Relaxed structures from a DFT study of Mg on Ru's site at the top of the slip by 1/3[-12-10] on (10-10) in Ru (P63/mmc)

They can include metastable forms and reference structures, such as a clean host or a free molecule. Learned potentials proposed many of the starting structures, and made any amorphous part.

A guest at one site (MgRu143), relaxed in r2SCAN with the slip held:
144
Lattice="5.4086 -8.5252 0 5.4086 8.5252 0 0.2704 0 21.2724" pbc="T T T"
Ru 5.408 -5.328 0.715
Ru 2.704 -1.066 0.712
Ru 5.409 -1.065 0.715
Ru 8.113 -1.064 0.715
Ru 2.704 3.197 0.712
Ru 5.409 3.196 0.715
Ru 8.113 3.196 0.715
Ru 5.408 7.46 0.715
Ru 4.056 -3.197 1.491
Ru 6.761 -3.197 1.492
Ru 1.349 1.066 1.491
Ru 4.059 1.066 1.492
Ru 6.761 1.066 1.495
Ru 9.465 1.066 1.497
Ru 4.056 5.328 1.491
Ru 6.761 5.328 1.492
Ru 4.057 -5.327 3.046
Ru 6.761 -5.328 3.046
Ru 1.352 -1.066 3.046
Ru 4.056 -1.066 3.046
Ru 6.76 -1.066 3.046
Ru 9.466 -1.066 3.046
Ru 4.056 3.198 3.046
Ru 6.76 3.197 3.046
Ru 5.413 -7.46 3.844
Ru 2.704 -3.193 3.83
Ru 5.408 -3.197 3.829
Ru 8.113 -3.201 3.83
Ru 2.703 1.066 3.83
Ru 5.406 1.066 3.842
Ru 8.113 1.066 3.832
Ru 5.408 5.329 3.829
Ru 5.407 -5.33 5.4
Ru 2.704 -1.054 5.405
Ru 5.409 -1.065 5.4
Ru 8.114 -1.077 5.403
Ru 2.704 3.185 5.405
Ru 5.409 3.196 5.4
Ru 8.114 3.208 5.403
Ru 5.407 7.461 5.4
Ru 4.061 -3.204 6.187
Ru 6.758 -3.191 6.183
Ru 1.346 1.066 6.182
Ru 4.064 1.066 6.165
Ru 6.758 1.066 6.204
Ru 9.462 1.066 6.196
Ru 4.061 5.335 6.187
Ru 6.758 5.322 6.183
Ru 4.059 -5.32 7.674
Ru 6.768 -5.279 7.659
Ru 1.359 -1.115 7.659
Ru 4.045 -1.115 7.66
Ru 6.762 -1.079 7.67
Ru 9.468 -1.074 7.674
Ru 4.045 3.246 7.66
Ru 6.762 3.21 7.67
Ru 8.113 1.066 8.544
Ru 5.348 -7.46 8.579
Ru 2.702 -3.202 8.571
Ru 5.411 -3.188 8.587
Ru 8.111 -3.192 8.571
Mg 2.709 1.066 8.621
Ru 5.462 1.066 8.589
Ru 5.411 5.319 8.587
Ru 4.334 -5.354 10.234
Ru 7.017 -5.273 10.219
Ru 1.609 -1.121 10.219
Ru 4.338 -1.074 10.233
Ru 7.027 -1.052 10.231
Ru 9.742 -1.04 10.234
Ru 4.338 3.206 10.233
Ru 7.027 3.183 10.231
Ru 5.704 -7.46 11.119
Ru 2.977 -3.205 11.126
Ru 5.668 -3.199 11.129
Ru 8.386 -3.189 11.126
Ru 5.673 1.066 11.132
Ru 8.377 1.066 11.125
Ru 5.668 5.33 11.129
Ru 2.977 1.066 11.168
Ru 5.677 -5.329 12.603
Ru 2.975 -1.082 12.589
Ru 5.682 -1.066 12.603
Ru 8.382 -1.063 12.594
Ru 2.975 3.213 12.589
Ru 5.682 3.198 12.603
Ru 8.382 3.194 12.594
Ru 5.677 7.46 12.603
Ru 4.324 -3.199 13.397
Ru 7.033 -3.196 13.394
Ru 1.625 1.066 13.395
Ru 4.322 1.066 13.395
Ru 7.032 1.066 13.395
Ru 9.737 1.066 13.386
Ru 4.324 5.331 13.397
Ru 7.033 5.328 13.394
Ru 4.327 -5.331 14.964
Ru 7.033 -5.327 14.966
Ru 1.624 -1.067 14.966
Ru 4.325 -1.067 14.966
Ru 7.032 -1.064 14.966
Ru 9.735 -1.063 14.964
Ru 4.325 3.198 14.966
Ru 7.032 3.195 14.966
Ru 5.68 -7.46 15.747
Ru 2.974 -3.198 15.748
Ru 5.679 -3.197 15.746
Ru 8.383 -3.196 15.748
Ru 2.974 1.066 15.749
Ru 5.678 1.066 15.746
Ru 8.384 1.066 15.748
Ru 5.679 5.328 15.746
Ru 5.678 -5.328 17.3
Ru 2.975 -1.066 17.301
Ru 5.68 -1.066 17.3
Ru 8.384 -1.065 17.302
Ru 2.975 3.197 17.301
Ru 5.68 3.197 17.3
Ru 8.384 3.197 17.302
Ru 5.678 7.459 17.3
Ru 4.327 -3.197 18.082
Ru 7.031 -3.197 18.082
Ru 1.621 1.066 18.081
Ru 4.328 1.066 18.081
Ru 7.032 1.066 18.083
Ru 9.736 1.066 18.083
Ru 4.327 5.328 18.082
Ru 7.031 5.328 18.082
Ru 4.328 -5.328 19.646
Ru 7.032 -5.328 19.646
Ru 1.623 -1.065 19.646
Ru 4.326 -1.065 19.645
Ru 7.03 -1.065 19.646
Ru 9.736 -1.065 19.646
Ru 4.326 3.197 19.645
Ru 7.03 3.197 19.646
Ru 5.681 -7.46 20.422
Ru 2.975 -3.197 20.42
Ru 5.679 -3.197 20.421
Ru 8.384 -3.197 20.42
Ru 2.975 1.066 20.42
Ru 5.677 1.066 20.422
Ru 8.383 1.066 20.419
Ru 5.679 5.328 20.421

A guest at one site (MgRu143), relaxed in r2SCAN with the slip held:
144
Lattice="5.4086 -8.5252 0 5.4086 8.5252 0 0.2704 0 21.2724" pbc="T T T"
Ru 5.408 -5.328 0.709
Ru 2.704 -1.066 0.712
Ru 5.409 -1.065 0.712
Ru 8.113 -1.065 0.712
Ru 2.706 3.197 0.71
Ru 5.409 3.197 0.714
Ru 8.112 3.197 0.716
Ru 5.409 7.459 0.712
Ru 4.055 -3.199 1.494
Ru 6.761 -3.198 1.493
Ru 1.352 1.066 1.493
Ru 4.058 1.067 1.493
Ru 6.76 1.067 1.495
Ru 9.464 1.068 1.494
Ru 4.058 5.327 1.493
Ru 6.76 5.327 1.495
Ru 1.353 -1.066 3.046
Ru 4.057 -1.066 3.047
Ru 6.762 -1.066 3.046
Ru 9.465 -1.065 3.047
Ru 6.76 3.197 3.044
Ru 4.068 -5.328 3.06
Ru 6.76 -5.328 3.058
Ru 4.043 3.197 3.06
Ru 5.409 -7.464 3.83
Ru 2.706 -3.2 3.828
Ru 5.409 -3.192 3.83
Ru 8.112 -3.191 3.832
Ru 2.703 1.06 3.832
Ru 5.407 1.068 3.829
Ru 8.115 1.068 3.828
Ru 5.407 5.326 3.829
Ru 5.383 -5.328 5.377
Ru 2.713 -1.079 5.397
Ru 5.402 -1.057 5.393
Ru 8.122 -1.053 5.397
Ru 2.729 3.197 5.37
Ru 5.407 3.197 5.408
Ru 8.109 3.197 5.402
Ru 5.402 7.451 5.393
Ru 4.063 -3.205 6.204
Ru 6.765 -3.156 6.192
Ru 1.356 1.025 6.192
Ru 4.048 1.072 6.197
Ru 6.758 1.064 6.194
Ru 9.472 1.074 6.204
Ru 4.048 5.322 6.197
Ru 6.758 5.33 6.194
Ru 4.03 -5.328 7.689
Mg 6.738 -5.328 7.74
Ru 1.356 -1.062 7.669
Ru 4.071 -1.067 7.66
Ru 6.765 -1.07 7.669
Ru 9.48 -1.065 7.66
Ru 4.063 3.197 7.686
Ru 6.764 3.197 7.668
Ru 5.382 -7.545 8.596
Ru 2.698 -3.171 8.558
Ru 5.382 -3.112 8.596
Ru 8.149 -3.098 8.584
Ru 2.74 0.966 8.584
Ru 8.106 1.039 8.558
Ru 5.406 1.063 8.565
Ru 5.406 5.331 8.565
Ru 4.35 -5.328 10.217
Ru 1.61 -1.07 10.231
Ru 4.317 -1.058 10.227
Ru 7.018 -1.061 10.231
Ru 9.726 -1.073 10.227
Ru 4.327 3.197 10.233
Ru 7.036 3.197 10.223
Ru 7.048 -5.328 10.296
Ru 5.676 -7.449 11.129
Ru 2.978 -3.204 11.118
Ru 5.676 -3.207 11.129
Ru 8.384 -3.205 11.126
Ru 2.976 1.074 11.126
Ru 5.678 1.074 11.124
Ru 8.387 1.072 11.118
Ru 5.678 5.32 11.124
Ru 5.676 -5.328 12.61
Ru 2.972 -1.067 12.589
Ru 5.678 -1.065 12.593
Ru 8.381 -1.064 12.589
Ru 2.979 3.197 12.594
Ru 5.684 3.197 12.602
Ru 8.385 3.197 12.594
Ru 5.678 7.459 12.593
Ru 4.325 -3.195 13.392
Ru 7.032 -3.193 13.396
Ru 1.623 1.061 13.396
Ru 4.327 1.064 13.392
Ru 7.032 1.064 13.39
Ru 9.733 1.064 13.392
Ru 4.327 5.33 13.392
Ru 7.032 5.33 13.39
Ru 4.327 -5.328 14.967
Ru 7.031 -5.328 14.967
Ru 1.622 -1.067 14.963
Ru 4.326 -1.065 14.962
Ru 7.031 -1.065 14.963
Ru 9.735 -1.066 14.962
Ru 4.326 3.197 14.966
Ru 7.033 3.197 14.962
Ru 5.679 -7.46 15.747
Ru 2.975 -3.197 15.747
Ru 5.679 -3.196 15.747
Ru 8.383 -3.197 15.747
Ru 2.974 1.066 15.747
Ru 5.679 1.066 15.747
Ru 8.384 1.065 15.747
Ru 5.679 5.327 15.747
Ru 5.679 -5.328 17.299
Ru 2.974 -1.066 17.3
Ru 5.68 -1.065 17.3
Ru 8.383 -1.065 17.3
Ru 2.975 3.197 17.299
Ru 5.68 3.197 17.302
Ru 8.382 3.197 17.302
Ru 5.68 7.459 17.3
Ru 4.326 -3.197 18.081
Ru 7.031 -3.196 18.08
Ru 1.622 1.065 18.08
Ru 4.328 1.066 18.081
Ru 7.031 1.066 18.078
Ru 9.735 1.066 18.081
Ru 4.328 5.328 18.081
Ru 7.031 5.328 18.078
Ru 4.33 -5.328 19.648
Ru 7.03 -5.328 19.646
Ru 1.623 -1.067 19.643
Ru 4.327 -1.066 19.645
Ru 7.031 -1.065 19.643
Ru 9.736 -1.066 19.645
Ru 4.324 3.197 19.648
Ru 7.031 3.197 19.643
Ru 5.68 -7.461 20.419
Ru 2.976 -3.198 20.422
Ru 5.68 -3.196 20.419
Ru 8.382 -3.196 20.419
Ru 2.973 1.065 20.419
Ru 5.678 1.066 20.422
Ru 8.385 1.067 20.422
Ru 5.678 5.327 20.422

A guest at one site (MgRu143), relaxed in r2SCAN with the slip held:
144
Lattice="5.4086 -8.5252 0 5.4086 8.5252 0 0.2704 0 21.2724" pbc="T T T"
Ru 5.409 -5.327 0.713
Ru 2.704 -1.067 0.714
Ru 5.408 -1.065 0.712
Ru 8.113 -1.065 0.713
Ru 2.704 3.198 0.714
Ru 5.408 3.196 0.712
Ru 8.113 3.196 0.713
Ru 5.409 7.459 0.713
Ru 4.056 -3.197 1.489
Ru 6.76 -3.201 1.497
Ru 1.352 1.066 1.495
Ru 4.054 1.066 1.507
Ru 6.761 1.066 1.494
Ru 9.467 1.066 1.506
Ru 4.056 5.328 1.489
Ru 6.76 5.332 1.497
Ru 4.056 -5.325 3.042
Ru 4.057 -1.069 3.043
Ru 6.761 -1.068 3.049
Ru 9.465 -1.069 3.042
Ru 4.057 3.2 3.043
Ru 6.761 3.199 3.049
Ru 6.76 -5.337 3.055
Ru 1.352 -1.057 3.055
Ru 5.391 -7.46 3.801
Ru 2.706 -3.205 3.823
Ru 5.406 -3.188 3.823
Ru 8.115 -3.188 3.823
Ru 2.722 1.066 3.8
Ru 5.4 1.066 3.838
Ru 8.122 1.066 3.838
Ru 5.406 5.319 3.823
Ru 5.395 -5.284 5.399
Ru 2.719 -1.112 5.401
Ru 5.407 -1.075 5.406
Ru 8.114 -1.075 5.405
Ru 2.719 3.243 5.401
Ru 5.407 3.206 5.406
Ru 8.114 3.206 5.405
Ru 5.395 7.416 5.399
Ru 4.054 -3.199 6.205
Ru 6.759 -3.205 6.191
Mg 1.357 1.066 6.171
Ru 4.101 1.066 6.212
Ru 6.762 1.066 6.197
Ru 9.423 1.066 6.214
Ru 4.054 5.33 6.205
Ru 6.759 5.336 6.191
Ru 4.069 -5.331 7.671
Ru 6.76 -5.272 7.692
Ru 1.351 -1.122 7.692
Ru 4.042 -1.068 7.671
Ru 6.763 -1.069 7.674
Ru 9.477 -1.063 7.671
Ru 4.042 3.2 7.671
Ru 6.763 3.2 7.674
Ru 5.461 -7.46 8.599
Ru 2.697 -3.223 8.574
Ru 5.4 -3.163 8.565
Ru 8.105 -3.171 8.574
Ru 2.678 1.066 8.59
Ru 5.422 1.066 8.57
Ru 8.105 1.066 8.574
Ru 5.4 5.294 8.565
Ru 7.033 -5.386 10.24
Ru 4.319 -5.3 10.232
Ru 4.332 -1.079 10.236
Ru 7.032 -1.053 10.231
Ru 9.728 -1.094 10.232
Ru 1.624 -1.008 10.24
Ru 4.332 3.21 10.236
Ru 7.032 3.184 10.231
Ru 5.648 -7.46 11.139
Ru 2.965 -3.195 11.123
Ru 5.692 -3.201 11.12
Ru 8.374 -3.199 11.123
Ru 3 1.066 11.118
Ru 5.672 1.066 11.128
Ru 8.39 1.066 11.124
Ru 5.692 5.333 11.12
Ru 5.676 -5.328 12.596
Ru 2.979 -1.065 12.594
Ru 5.678 -1.067 12.598
Ru 8.384 -1.067 12.6
Ru 2.979 3.197 12.594
Ru 5.678 3.198 12.598
Ru 8.384 3.198 12.6
Ru 5.676 7.459 12.596
Ru 4.328 -3.198 13.389
Ru 7.032 -3.197 13.393
Ru 1.62 1.066 13.38
Ru 4.331 1.066 13.402
Ru 7.03 1.066 13.39
Ru 9.73 1.066 13.404
Ru 4.328 5.329 13.389
Ru 7.032 5.329 13.393
Ru 4.326 -5.327 14.965
Ru 7.031 -5.329 14.963
Ru 1.623 -1.065 14.963
Ru 4.327 -1.066 14.964
Ru 7.031 -1.067 14.966
Ru 9.735 -1.067 14.965
Ru 4.327 3.198 14.964
Ru 7.031 3.198 14.966
Ru 5.679 -7.46 15.745
Ru 2.975 -3.196 15.746
Ru 5.679 -3.197 15.747
Ru 8.384 -3.197 15.746
Ru 2.975 1.066 15.746
Ru 5.679 1.066 15.747
Ru 8.382 1.066 15.748
Ru 5.679 5.328 15.747
Ru 5.679 -5.329 17.299
Ru 2.975 -1.066 17.299
Ru 5.679 -1.066 17.3
Ru 8.384 -1.066 17.3
Ru 2.975 3.197 17.299
Ru 5.679 3.197 17.3
Ru 8.384 3.197 17.3
Ru 5.679 7.46 17.299
Ru 4.327 -3.197 18.081
Ru 7.031 -3.198 18.078
Ru 1.622 1.066 18.08
Ru 4.326 1.066 18.081
Ru 7.031 1.066 18.08
Ru 9.737 1.066 18.081
Ru 4.327 5.328 18.081
Ru 7.031 5.33 18.078
Ru 4.327 -5.33 19.646
Ru 7.031 -5.329 19.644
Ru 1.623 -1.065 19.644
Ru 4.327 -1.064 19.646
Ru 7.031 -1.066 19.645
Ru 9.736 -1.064 19.646
Ru 4.327 3.196 19.646
Ru 7.031 3.197 19.645
Ru 5.679 -7.46 20.418
Ru 2.975 -3.197 20.418
Ru 5.679 -3.197 20.418
Ru 8.384 -3.197 20.418
Ru 2.975 1.066 20.418
Ru 5.68 1.066 20.42
Ru 8.382 1.066 20.421
Ru 5.679 5.328 20.418

A guest at one site (MgRu143), relaxed in r2SCAN with the slip held:
144
Lattice="5.4086 -8.5252 0 5.4086 8.5252 0 0.2704 0 21.2724" pbc="T T T"
Ru 5.37 -5.328 0.711
Ru 2.704 -1.055 0.716
Ru 5.409 -1.066 0.707
Ru 8.113 -1.077 0.716
Mg 2.704 3.197 0.708
Ru 5.447 3.197 0.711
Ru 8.113 3.197 0.722
Ru 5.409 7.459 0.707
Ru 4.054 -3.192 1.498
Ru 6.751 -3.151 1.507
Ru 1.343 1.02 1.507
Ru 4.066 1.02 1.507
Ru 6.763 1.06 1.498
Ru 9.463 1.06 1.498
Ru 6.763 5.333 1.498
Ru 4.066 5.374 1.507
Ru 4.058 -5.328 3.052
Ru 6.748 -5.328 3.082
Ru 1.353 -1.077 3.059
Ru 4.056 -1.076 3.059
Ru 6.761 -1.055 3.059
Ru 9.464 -1.055 3.059
Ru 4.07 3.197 3.081
Ru 6.759 3.197 3.052
Ru 5.408 -7.463 3.84
Ru 2.704 -3.191 3.837
Ru 5.408 -3.193 3.84
Ru 8.113 -3.205 3.825
Ru 2.704 1.074 3.825
Ru 5.409 1.063 3.841
Ru 8.113 1.06 3.837
Ru 5.409 5.331 3.841
Ru 5.413 -5.328 5.395
Ru 2.704 -1.061 5.406
Ru 5.408 -1.066 5.412
Ru 8.113 -1.07 5.406
Ru 2.704 3.197 5.408
Ru 5.404 3.197 5.396
Ru 8.112 3.197 5.407
Ru 5.408 7.459 5.412
Ru 4.057 -3.196 6.207
Ru 6.76 -3.197 6.205
Ru 1.351 1.066 6.205
Ru 4.058 1.066 6.205
Ru 6.76 1.065 6.207
Ru 9.465 1.065 6.207
Ru 4.058 5.328 6.205
Ru 6.76 5.329 6.207
Ru 4.056 -5.328 7.674
Ru 6.76 -5.328 7.678
Ru 1.353 -1.064 7.678
Ru 4.055 -1.064 7.678
Ru 6.761 -1.067 7.678
Ru 9.464 -1.067 7.678
Ru 4.056 3.197 7.678
Ru 6.762 3.197 7.674
Ru 5.408 -7.457 8.564
Ru 2.705 -3.198 8.565
Ru 5.408 -3.199 8.564
Ru 8.113 -3.198 8.567
Ru 2.704 1.067 8.567
Ru 5.409 1.069 8.565
Ru 8.113 1.066 8.565
Ru 5.409 5.325 8.565
Ru 4.327 -5.328 10.232
Ru 7.029 -5.328 10.232
Ru 1.622 -1.065 10.234
Ru 4.328 -1.066 10.233
Ru 7.031 -1.066 10.234
Ru 9.737 -1.065 10.233
Ru 4.328 3.197 10.231
Ru 7.029 3.197 10.232
Ru 5.678 -7.46 11.121
Ru 2.975 -3.197 11.119
Ru 5.678 -3.197 11.121
Ru 8.384 -3.197 11.12
Ru 2.975 1.066 11.12
Ru 5.679 1.066 11.121
Ru 8.383 1.066 11.119
Ru 5.679 5.328 11.121
Ru 5.68 -5.328 12.594
Ru 2.975 -1.065 12.592
Ru 5.679 -1.066 12.595
Ru 8.384 -1.066 12.592
Ru 2.975 3.197 12.593
Ru 5.677 3.197 12.596
Ru 8.383 3.197 12.592
Ru 5.679 7.46 12.595
Ru 4.327 -3.197 13.389
Ru 7.032 -3.196 13.387
Ru 1.623 1.065 13.387
Ru 4.326 1.065 13.388
Ru 7.03 1.065 13.389
Ru 9.736 1.066 13.389
Ru 4.326 5.329 13.388
Ru 7.03 5.329 13.389
Ru 4.325 -5.328 14.962
Ru 7.032 -5.328 14.958
Ru 1.623 -1.067 14.961
Ru 4.327 -1.067 14.961
Ru 7.031 -1.064 14.961
Ru 9.735 -1.064 14.961
Ru 4.326 3.197 14.958
Ru 7.033 3.197 14.961
Ru 5.678 -7.458 15.743
Ru 2.975 -3.199 15.744
Ru 5.678 -3.199 15.743
Ru 8.383 -3.197 15.742
Ru 2.975 1.066 15.742
Ru 5.68 1.068 15.743
Ru 8.383 1.068 15.744
Ru 5.68 5.326 15.743
Ru 5.688 -5.328 17.309
Ru 2.975 -1.067 17.294
Ru 5.679 -1.066 17.295
Ru 8.383 -1.064 17.294
Ru 2.975 3.197 17.3
Ru 5.671 3.197 17.31
Ru 8.383 3.197 17.29
Ru 5.679 7.46 17.295
Ru 4.328 -3.199 18.077
Ru 7.031 -3.192 18.076
Ru 1.622 1.06 18.076
Ru 4.327 1.06 18.076
Ru 7.03 1.067 18.077
Ru 9.737 1.068 18.077
Ru 4.327 5.334 18.076
Ru 7.03 5.327 18.077
Ru 4.329 -5.328 19.646
Ru 7.007 -5.328 19.615
Ru 1.615 -1.08 19.641
Ru 4.335 -1.08 19.641
Ru 7.023 -1.052 19.641
Ru 9.744 -1.052 19.641
Ru 4.351 3.197 19.614
Ru 7.029 3.197 19.645
Ru 5.686 -7.46 20.426
Ru 2.975 -3.194 20.421
Ru 5.686 -3.196 20.426
Ru 8.383 -3.147 20.409
Ru 2.975 1.016 20.409
Ru 5.672 1.065 20.426
Ru 8.383 1.063 20.421
Ru 5.672 5.329 20.426

A guest at one site (MgRu143), relaxed in r2SCAN with the slip held:
144
Lattice="5.4086 -8.5252 0 5.4086 8.5252 0 0.2704 0 21.2724" pbc="T T T"
Ru 5.393 -5.328 0.75
Ru 2.706 -1.075 0.725
Ru 5.408 -1.057 0.725
Ru 8.114 -1.057 0.725
Ru 2.719 3.197 0.749
Ru 5.405 3.197 0.715
Ru 8.117 3.197 0.715
Ru 5.408 7.451 0.725
Ru 4.056 -3.194 1.504
Ru 6.761 -3.204 1.488
Ru 1.352 1.073 1.488
Ru 4.057 1.062 1.504
Ru 6.76 1.06 1.501
Ru 9.464 1.063 1.504
Ru 4.057 5.332 1.504
Ru 6.76 5.334 1.501
Ru 4.06 -5.328 3.04
Ru 4.052 3.197 3.04
Ru 6.761 -5.328 3.052
Ru 1.352 -1.06 3.05
Ru 4.057 -1.066 3.057
Ru 6.761 -1.072 3.05
Ru 9.465 -1.065 3.057
Ru 6.761 3.197 3.056
Ru 5.409 -7.46 3.836
Ru 2.704 -3.197 3.837
Ru 5.409 -3.196 3.836
Ru 8.113 -3.196 3.836
Ru 2.704 1.065 3.836
Ru 5.408 1.066 3.836
Ru 8.113 1.066 3.837
Ru 5.408 5.328 3.836
Ru 5.407 -5.328 5.411
Ru 2.704 -1.065 5.409
Ru 5.408 -1.066 5.41
Ru 8.113 -1.066 5.409
Ru 2.706 3.197 5.411
Ru 5.411 3.197 5.407
Ru 8.111 3.197 5.409
Ru 5.408 7.46 5.41
Ru 4.057 -3.197 6.202
Ru 6.761 -3.197 6.203
Ru 1.352 1.066 6.203
Ru 4.056 1.066 6.202
Ru 6.761 1.065 6.201
Ru 9.465 1.066 6.202
Ru 4.056 5.328 6.202
Ru 6.761 5.329 6.201
Ru 4.056 -5.328 7.676
Ru 6.761 -5.328 7.675
Ru 1.353 -1.064 7.677
Ru 4.056 -1.065 7.677
Ru 6.761 -1.067 7.677
Ru 9.465 -1.066 7.677
Ru 4.057 3.197 7.675
Ru 6.76 3.197 7.677
Ru 5.409 -7.46 8.564
Ru 2.705 -3.198 8.564
Ru 5.409 -3.197 8.564
Ru 8.112 -3.198 8.565
Ru 2.703 1.067 8.565
Ru 5.408 1.066 8.566
Ru 8.114 1.066 8.564
Ru 5.408 5.328 8.566
Ru 4.328 -5.328 10.232
Ru 7.032 -5.328 10.232
Ru 1.622 -1.066 10.23
Ru 4.327 -1.066 10.231
Ru 7.031 -1.065 10.23
Ru 9.735 -1.065 10.231
Ru 4.326 3.197 10.232
Ru 7.032 3.197 10.23
Ru 5.679 -7.461 11.119
Ru 2.975 -3.197 11.119
Ru 5.679 -3.196 11.119
Ru 8.383 -3.196 11.119
Ru 2.975 1.064 11.119
Ru 5.679 1.065 11.119
Ru 8.383 1.066 11.119
Ru 5.679 5.329 11.119
Ru 5.68 -5.328 12.589
Ru 2.974 -1.066 12.592
Ru 5.679 -1.065 12.592
Ru 8.383 -1.065 12.592
Ru 2.974 3.197 12.588
Ru 5.683 3.197 12.592
Ru 8.379 3.197 12.594
Ru 5.679 7.459 12.592
Ru 4.325 -3.199 13.387
Ru 7.031 -3.197 13.387
Ru 1.622 1.065 13.387
Ru 4.328 1.068 13.387
Ru 7.031 1.067 13.389
Ru 9.734 1.068 13.387
Ru 4.328 5.326 13.387
Ru 7.031 5.327 13.389
Ru 4.337 -5.328 14.971
Ru 7.031 -5.328 14.965
Ru 1.623 -1.068 14.957
Ru 4.327 -1.065 14.957
Ru 7.031 -1.064 14.957
Ru 9.735 -1.066 14.957
Ru 4.317 3.197 14.972
Ru 7.031 3.197 14.952
Ru 5.679 -7.466 15.742
Ru 2.976 -3.199 15.742
Ru 5.679 -3.191 15.742
Ru 8.383 -3.19 15.742
Ru 2.975 1.059 15.742
Ru 5.678 1.067 15.742
Ru 8.384 1.068 15.742
Ru 5.678 5.327 15.742
Ru 5.657 -5.328 17.268
Ru 2.984 -1.08 17.293
Ru 5.67 -1.051 17.293
Ru 8.392 -1.051 17.293
Ru 2.997 3.197 17.267
Ru 5.676 3.197 17.298
Ru 8.386 3.197 17.298
Ru 5.67 7.445 17.293
Ru 4.334 -3.196 18.085
Ru 7.031 -3.145 18.066
Ru 1.623 1.014 18.066
Ru 4.32 1.065 18.085
Ru 7.031 1.062 18.081
Ru 9.742 1.065 18.085
Ru 4.32 5.329 18.085
Ru 7.031 5.331 18.081
Ru 4.286 -5.328 19.641
Mg 7.031 -5.328 19.637
Ru 1.623 -1.054 19.647
Ru 4.327 -1.066 19.637
Ru 7.031 -1.077 19.647
Ru 9.735 -1.066 19.637
Ru 4.368 3.197 19.641
Ru 7.031 3.197 19.653
Ru 5.669 -7.503 20.432
Ru 2.972 -3.19 20.422
Ru 5.669 -3.153 20.432
Ru 8.393 -3.153 20.432
Ru 2.985 1.022 20.432
Ru 5.682 1.059 20.423
Ru 8.381 1.058 20.422
Ru 5.682 5.335 20.423
